Relaxed crystal structures

Pt5Al2Ge (Pbam), relaxed in r2SCAN:
{"group": "Pbam", "cell": {"a": 5.587, "b": 10.779, "c": 3.946}, "sites": [["Al", "4g", 0.1608, 0.1476, 0], ["Pt", "2b", 0, 0, 0.5], ["Pt", "4g", 0.21, 0.3968, 0], ["Pt", "4h", 0.0713, 0.7277, 0.5], ["Ge", "2d", 0, 0.5, 0.5]]}

Pt5Zn2Ge (Pbam), relaxed in r2SCAN:
{"group": "Pbam", "cell": {"a": 5.519, "b": 10.622, "c": 4.004}, "sites": [["Zn", "4g", 0.166, 0.1445, 0], ["Pt", "2b", 0, 0, 0.5], ["Pt", "4g", 0.196, 0.3951, 0], ["Pt", "4h", 0.0715, 0.7355, 0.5], ["Ge", "2d", 0, 0.5, 0.5]]}

Ti2Ga5Ge (P-4m2), relaxed in r2SCAN:
{"group": "P-4m2", "cell": {"a": 3.773, "c": 8.671}, "sites": [["Ge", "1a", 0, 0, 0], ["Ga", "1b", 0.5, 0.5, 0], ["Ga", "1c", 0.5, 0.5, 0.5], ["Ga", "1d", 0, 0, 0.5], ["Ti", "2g", 0, 0.5, 0.2445], ["Ga", "2g", 0, 0.5, 0.7375]]}

Ti2Ga5Ge (P-4m2), relaxed in PBEsol:
{"group": "P-4m2", "cell": {"a": 3.758, "c": 8.616}, "sites": [["Ge", "1a", 0, 0, 0], ["Ga", "1b", 0.5, 0.5, 0], ["Ga", "1c", 0.5, 0.5, 0.5], ["Ga", "1d", 0, 0, 0.5], ["Ti", "2g", 0, 0.5, 0.2445], ["Ga", "2g", 0, 0.5, 0.7388]]}

Nb2Ga5Ge (P-4m2), relaxed in r2SCAN:
{"group": "P-4m2", "cell": {"a": 3.814, "c": 8.702}, "sites": [["Ge", "1a", 0, 0, 0], ["Ga", "1b", 0.5, 0.5, 0], ["Ga", "1c", 0.5, 0.5, 0.5], ["Ga", "1d", 0, 0, 0.5], ["Nb", "2g", 0, 0.5, 0.2448], ["Ga", "2g", 0, 0.5, 0.7384]]}

Nb8Zn4Ga20H (Pmm2), no spin, relaxed in r2SCAN:
{"group": "Pmm2", "cell": {"a": 7.549, "b": 7.554, "c": 8.811}, "sites": [["Nb", "1a", 0, 0, 0.2455], ["Nb", "1b", 0, 0.5, 0.2466], ["Nb", "1c", 0.5, 0, 0.2467], ["Nb", "1d", 0.5, 0.5, 0.245], ["Nb", "4i", 0.2498, 0.2498, 0.7342], ["Ga", "1a", 0, 0, 0.7617], ["Ga", "1b", 0, 0.5, 0.7662], ["Ga", "1c", 0.5, 0, 0.7662], ["Ga", "1d", 0.5, 0.5, 0.7615], ["Ga", "4i", 0.2502, 0.2501, 0.2231], ["Zn", "2g", 0, 0.2502, -0.0083], ["Zn", "2h", 0.5, 0.2501, -0.0089], ["Ga", "2e", 0.2499, 0, -0.0085], ["Ga", "2f", 0.2505, 0.5, -0.0089], ["Ga", "2e", 0.2648, 0, 0.4947], ["Ga", "2f", 0.2544, 0.5, 0.4903], ["Ga", "2g", 0, 0.2645, 0.494], ["Ga", "2h", 0.5, 0.2547, 0.4899], ["H", "1a", 0, 0, 0.4518]]}

Nb2ZnGa5 (P-4m2), no spin, relaxed in r2SCAN:
{"group": "P-4m2", "cell": {"a": 3.76, "c": 8.834}, "sites": [["Zn", "1a", 0, 0, 0], ["Ga", "1b", 0.5, 0.5, 0], ["Ga", "1c", 0.5, 0.5, 0.5], ["Ga", "1d", 0, 0, 0.5], ["Nb", "2g", 0, 0.5, 0.2554], ["Ga", "2g", 0, 0.5, 0.768]]}

Ru2Ga5Ge (Pnnm), relaxed in PBEsol:
{"group": "Pnnm", "cell": {"a": 6.323, "b": 6.475, "c": 6.765}, "sites": [["Ru", "4g", 0.3384, 0.3421, 0], ["Ge", "2c", 0, 0.5, 0], ["Ga", "2d", 0, 0.5, 0.5], ["Ga", "8h", 0.1504, 0.1547, 0.2618]]}

U2GeSi5 (I4/mmm), relaxed in PBEsol:
{"group": "I4/mmm", "cell": {"a": 5.683, "c": 8.005}, "sites": [["Ge", "2a", 0, 0, 0], ["Si", "2b", 0, 0, 0.5], ["U", "4c", 0, 0.5, 0], ["Si", "8f", 0.25, 0.25, 0.25]]}

Ti2Ga5Ge (P42/nnm), relaxed in r2SCAN:
{"group": "P4_2/nnm", "origin": 1, "cell": {"a": 5.338, "c": 8.669}, "sites": [["Ge", "2a", 0, 0, 0], ["Ga", "2b", 0, 0, 0.5], ["Ga", "4c", 0, 0.5, 0], ["Ti", "4e", 0.25, 0.25, 0.25], ["Ga", "4f", 0.75, 0.75, 0.75]]}

V2Al5Ge (P-4m2), relaxed in r2SCAN:
{"group": "P-4m2", "cell": {"a": 3.746, "c": 8.211}, "sites": [["Ge", "1a", 0, 0, 0], ["Al", "1b", 0.5, 0.5, 0], ["Al", "1c", 0.5, 0.5, 0.5], ["Al", "1d", 0, 0, 0.5], ["V", "2g", 0, 0.5, 0.2463], ["Al", "2g", 0, 0.5, 0.7422]]}

V2Al5Ge (P4/mmm), relaxed in r2SCAN:
{"group": "P4/mmm", "cell": {"a": 3.754, "c": 8.3}, "sites": [["V", "1a", 0, 0, 0], ["Ge", "1c", 0.5, 0.5, 0], ["V", "1d", 0.5, 0.5, 0.5], ["Al", "1b", 0, 0, 0.5], ["Al", "4i", 0, 0.5, 0.2532]]}

Ti2Ga5Ge (P4/nmm), relaxed in r2SCAN:
{"group": "P4/nmm", "origin": 1, "cell": {"a": 3.779, "c": 17.365}, "sites": [["Ge", "2a", 0, 0, 0], ["Ga", "2b", 0, 0, 0.5], ["Ga", "4f", 0, 0, 0.2519], ["Ti", "2c", 0, 0.5, 0.1185], ["Ti", "2c", 0, 0.5, 0.6263], ["Ga", "2c", 0, 0.5, 0.3782], ["Ga", "2c", 0, 0.5, 0.861]]}

Ti2Ga5Ge (P4/mmm), relaxed in r2SCAN:
{"group": "P4/mmm", "cell": {"a": 3.747, "c": 8.814}, "sites": [["Ti", "1a", 0, 0, 0], ["Ge", "1c", 0.5, 0.5, 0], ["Ti", "1d", 0.5, 0.5, 0.5], ["Ga", "1b", 0, 0, 0.5], ["Ga", "4i", 0, 0.5, 0.2555]]}

Ti2Ga5Ge (Cmmm), relaxed in r2SCAN:
{"group": "Cmmm", "cell": {"a": 5.297, "b": 8.805, "c": 5.3}, "sites": [["Ge", "2a", 0, 0, 0], ["Ti", "2b", 0.5, 0, 0], ["Ga", "2c", 0.5, 0, 0.5], ["Ti", "2d", 0, 0, 0.5], ["Ga", "8m", 0.25, 0.25, 0.2515]]}
